Relaxed structures: Fm-3m LiF(100) on F-43m BN(110)

6 cells of LiF(100) on 5 of BN(110), with [01-3] along [1-11]; the film is strained by +1.8% and −4.0% in the plane and +1.0% along its normal. The learned potential PET-MAD placed the film on the substrate, for up to three pairs of terminations. DFT then relaxed up to 6 Å on each side of the interface, with the rest of the substrate held and the rest of the film rigid, and the same atoms of each slab alone.

The interface (55 B, 54 F, 54 Li and 55 N atoms), relaxed in r2SCAN+rVV10:
218
Lattice="-5.1061 3.6106 0 -2.5531 -7.2211 0 0 0 44.8" pbc="T T F"
N -6.383 -4.457 6.678
N -3.83 -4.457 6.678
N -6.383 -0.846 6.678
N -3.83 -0.846 6.678
N -1.277 -0.846 6.678
B -5.107 -3.8 6.897
B -2.554 -3.8 6.897
B -5.107 -0.19 6.897
B -2.554 -0.19 6.897
B -5.107 3.421 6.897
N -2.553 -6.298 7.919
B -3.83 -5.42 7.901
N -5.106 -2.687 7.919
N -2.553 -2.687 7.919
B -6.383 -1.809 7.901
B -3.83 -1.809 7.901
B -1.277 -1.809 7.901
N -5.106 0.923 7.919
N -2.553 0.923 7.919
B -3.83 1.801 7.901
N -3.83 -4.515 9.226
B -5.106 -3.614 9.242
B -2.553 -3.614 9.242
N -6.383 -0.904 9.226
N -3.83 -0.904 9.226
N -1.277 -0.904 9.226
B -5.106 -0.004 9.242
B -2.553 -0.004 9.242
N -3.83 2.706 9.226
B -5.106 3.607 9.242
N -2.553 -6.319 10.494
B -3.83 -5.416 10.494
N -5.106 -2.708 10.494
N -2.553 -2.708 10.494
B -6.383 -1.805 10.494
B -3.83 -1.805 10.494
B -1.276 -1.805 10.494
N -5.106 0.903 10.494
N -2.553 0.903 10.494
B -3.83 1.805 10.494
N -3.83 -4.513 11.771
B -5.106 -3.611 11.771
B -2.553 -3.611 11.771
N -6.383 -0.903 11.771
N -3.83 -0.903 11.771
N -1.277 -0.903 11.771
B -5.106 0 11.771
B -2.553 0 11.771
B 0 0 11.771
N -3.83 2.708 11.771
N -2.553 -6.319 13.047
B -3.83 -5.416 13.047
N -5.106 -2.708 13.047
N -2.553 -2.708 13.047
B -6.383 -1.805 13.047
B -3.83 -1.805 13.047
B -1.276 -1.805 13.047
N -5.106 0.903 13.047
N -2.553 0.903 13.047
B -3.83 1.805 13.047
N -3.83 -4.513 14.324
B -5.106 -3.611 14.324
B -2.553 -3.611 14.324
N -6.383 -0.903 14.324
N -3.83 -0.903 14.324
N -1.277 -0.903 14.324
B -5.106 0 14.324
B -2.553 0 14.324
B 0 0 14.324
N -3.83 2.708 14.324
N -2.553 -6.319 15.6
B -3.83 -5.416 15.6
N -5.106 -2.708 15.6
N -2.553 -2.708 15.6
B -6.383 -1.805 15.6
B -3.83 -1.805 15.6
B -1.276 -1.805 15.6
N -5.106 0.903 15.6
N -2.553 0.903 15.6
B -3.83 1.805 15.6
B -2.557 -0.011 16.848
N -3.827 -4.515 16.875
B -5.101 -3.62 16.859
B -2.55 -3.613 16.892
N -6.38 -0.909 16.875
N -3.83 -0.912 16.869
N -1.279 -0.908 16.872
B -5.11 -0.014 16.855
B -0.001 -0.005 16.855
N -3.833 2.705 16.869
N -2.551 -6.294 18.174
B -3.829 -5.411 18.197
N -5.1 -2.707 18.182
N -2.552 -2.707 18.198
B -6.374 -1.805 18.214
B -3.814 -1.833 18.199
B -1.29 -1.829 18.198
N -5.112 0.916 18.176
N -2.557 0.928 18.153
B -3.841 1.792 18.183
B -5.111 -3.818 19.204
B -5.102 -0.198 19.196
B -2.554 -0.161 19.16
B -5.112 3.435 19.18
N -6.402 -4.466 19.417
N -3.854 -4.51 19.443
N -6.352 -0.877 19.43
N -3.809 -0.834 19.404
N -1.285 -0.827 19.416
B -2.551 -3.708 19.463
F -2.585 -3.02 20.791
Li -2.252 -1.254 21.467
Li -3.814 -5.046 21.594
Li -6.153 -0.148 22.006
F -1.851 0.48 21.999
F -5.529 -4.237 22.136
F -7.041 -1.883 22.122
Li -3.715 1.097 22.149
F -5.576 1.673 22.108
Li -5.233 -2.414 22.195
F -4.357 -0.783 22.152
Li -4.978 3.471 22.18
Li -1.824 0.485 24.046
Li -5.59 -4.324 24.11
F -4.995 -2.506 24.118
Li -7.008 -1.881 24.111
F -2.455 -1.345 24.136
Li -4.31 -0.721 24.084
F -6.332 -0.103 24.064
F -3.714 1.1 24.101
Li -5.684 1.691 24.08
F -5.013 3.503 24.1
F -3.731 -4.89 24.152
Li -3.093 -3.111 24.292
Li -3.745 -4.933 26.139
F -5.652 -4.313 26.125
Li -5.033 -2.503 26.133
F -6.926 -1.907 26.12
Li -2.447 -1.296 26.129
F -4.376 -0.705 26.116
Li -6.267 -0.109 26.127
F -1.818 0.494 26.123
Li -3.731 1.1 26.11
F -5.645 1.693 26.115
Li -5.014 3.5 26.109
F -3.095 -3.113 26.162
F -3.735 -4.919 28.132
Li -5.65 -4.317 28.132
Li -3.097 -3.113 28.132
F -5.011 -2.512 28.132
Li -6.926 -1.91 28.132
F -2.458 -1.308 28.132
Li -4.373 -0.706 28.132
F -6.288 -0.105 28.132
Li -1.82 0.497 28.132
F -3.735 1.099 28.132
Li -5.65 1.701 28.132
F -5.011 3.506 28.132
Li -3.735 -4.919 30.136
F -5.65 -4.317 30.136
F -3.097 -3.113 30.136
Li -5.011 -2.512 30.136
F -6.926 -1.91 30.136
Li -2.458 -1.308 30.136
F -4.373 -0.706 30.136
Li -6.288 -0.105 30.136
F -1.82 0.497 30.136
Li -3.735 1.099 30.136
F -5.65 1.701 30.136
Li -5.011 3.506 30.136
F -3.735 -4.919 32.14
Li -5.65 -4.317 32.14
Li -3.097 -3.113 32.14
F -5.011 -2.512 32.14
Li -6.926 -1.91 32.14
F -2.458 -1.308 32.14
Li -4.373 -0.706 32.14
F -6.288 -0.105 32.14
Li -1.82 0.497 32.14
F -3.735 1.099 32.14
Li -5.65 1.701 32.14
F -5.011 3.506 32.14
Li -3.735 -4.919 34.144
F -5.65 -4.317 34.144
F -3.097 -3.113 34.144
Li -5.011 -2.512 34.144
F -6.926 -1.91 34.144
Li -2.458 -1.308 34.144
F -4.373 -0.706 34.144
Li -6.288 -0.105 34.144
F -1.82 0.497 34.144
Li -3.735 1.099 34.144
F -5.65 1.701 34.144
Li -5.011 3.506 34.144
F -3.733 -4.919 36.15
F -5.01 -2.512 36.15
F -2.457 -1.308 36.15
F -6.287 -0.105 36.15
F -3.733 1.099 36.15
F -5.01 3.506 36.15
Li -5.645 -4.319 36.158
Li -3.092 -3.115 36.158
Li -6.921 -1.912 36.158
Li -4.368 -0.708 36.158
Li -1.815 0.495 36.158
Li -5.645 1.699 36.158
Li -3.733 -4.922 38.107
Li -5.009 -2.515 38.107
Li -2.456 -1.311 38.107
Li -6.286 -0.108 38.107
Li -3.733 1.096 38.107
Li -5.009 3.503 38.107
F -5.647 -4.316 38.189
F -3.094 -3.113 38.189
F -6.923 -1.909 38.189
F -4.37 -0.706 38.189
F -1.817 0.498 38.189
F -5.647 1.701 38.189

The strained slab of Fm-3m LiF(100) alone (54 F and 54 Li atoms), relaxed in r2SCAN+rVV10:
108
Lattice="-5.1061 3.6106 0 -2.5531 -7.2211 0 0 0 30.24" pbc="T T F"
Li -3.741 -4.909 7.139
F -5.655 -4.307 7.079
F -3.102 -3.103 7.079
Li -5.017 -2.502 7.139
F -6.931 -1.899 7.079
Li -2.464 -1.299 7.138
F -4.378 -0.696 7.079
Li -6.295 -0.095 7.139
F -1.825 0.508 7.079
Li -3.741 1.109 7.138
F -5.656 1.711 7.079
Li -5.017 3.516 7.138
F -3.741 -4.908 9.107
Li -5.656 -4.307 9.095
Li -3.103 -3.102 9.095
F -5.017 -2.501 9.107
Li -6.933 -1.899 9.096
F -2.464 -1.297 9.106
Li -4.38 -0.695 9.094
F -6.294 -0.094 9.106
Li -1.827 0.508 9.094
F -3.741 1.11 9.106
Li -5.657 1.712 9.094
F -5.017 3.517 9.106
Li -3.743 -4.907 11.112
F -5.656 -4.305 11.111
F -3.103 -3.102 11.111
Li -5.019 -2.5 11.111
F -6.932 -1.898 11.111
Li -2.466 -1.297 11.112
F -4.38 -0.695 11.111
Li -6.294 -0.094 11.111
F -1.827 0.509 11.111
Li -3.742 1.11 11.111
F -5.656 1.712 11.111
Li -5.019 3.517 11.111
F -3.742 -4.906 13.118
Li -5.657 -4.305 13.118
Li -3.104 -3.101 13.118
F -5.019 -2.499 13.118
Li -6.934 -1.898 13.118
F -2.466 -1.296 13.118
Li -4.38 -0.694 13.118
F -6.295 -0.092 13.118
Li -1.827 0.51 13.118
F -3.742 1.111 13.118
Li -5.657 1.713 13.118
F -5.019 3.518 13.118
Li -3.742 -4.906 15.121
F -5.657 -4.305 15.121
F -3.104 -3.101 15.121
Li -5.019 -2.499 15.121
F -6.934 -1.898 15.121
Li -2.466 -1.296 15.121
F -4.38 -0.694 15.121
Li -6.295 -0.092 15.121
F -1.827 0.51 15.121
Li -3.742 1.111 15.121
F -5.657 1.713 15.121
Li -5.019 3.518 15.121
F -3.742 -4.906 17.125
Li -5.657 -4.305 17.125
Li -3.104 -3.101 17.125
F -5.019 -2.499 17.125
Li -6.934 -1.898 17.125
F -2.466 -1.296 17.125
Li -4.38 -0.694 17.125
F -6.295 -0.092 17.125
Li -1.827 0.51 17.125
F -3.742 1.111 17.125
Li -5.657 1.713 17.125
F -5.019 3.518 17.125
Li -3.742 -4.906 19.129
F -5.657 -4.305 19.129
F -3.104 -3.101 19.129
Li -5.019 -2.499 19.129
F -6.934 -1.898 19.129
Li -2.466 -1.296 19.129
F -4.38 -0.694 19.129
Li -6.295 -0.092 19.129
F -1.827 0.51 19.129
Li -3.742 1.111 19.129
F -5.657 1.713 19.129
Li -5.019 3.518 19.129
F -3.741 -4.906 21.135
Li -5.652 -4.306 21.143
Li -3.099 -3.103 21.143
F -5.017 -2.499 21.135
Li -6.929 -1.899 21.143
F -2.464 -1.296 21.135
Li -4.376 -0.696 21.143
F -6.294 -0.092 21.135
Li -1.822 0.508 21.143
F -3.741 1.111 21.135
Li -5.652 1.711 21.143
F -5.017 3.518 21.135
Li -3.74 -4.909 23.092
Li -5.016 -2.502 23.092
Li -2.463 -1.299 23.092
Li -6.293 -0.095 23.092
Li -3.74 1.108 23.092
Li -5.016 3.515 23.092
F -5.654 -4.304 23.174
F -3.101 -3.101 23.174
F -6.931 -1.897 23.174
F -4.378 -0.694 23.174
F -1.825 0.51 23.174
F -5.654 1.713 23.174
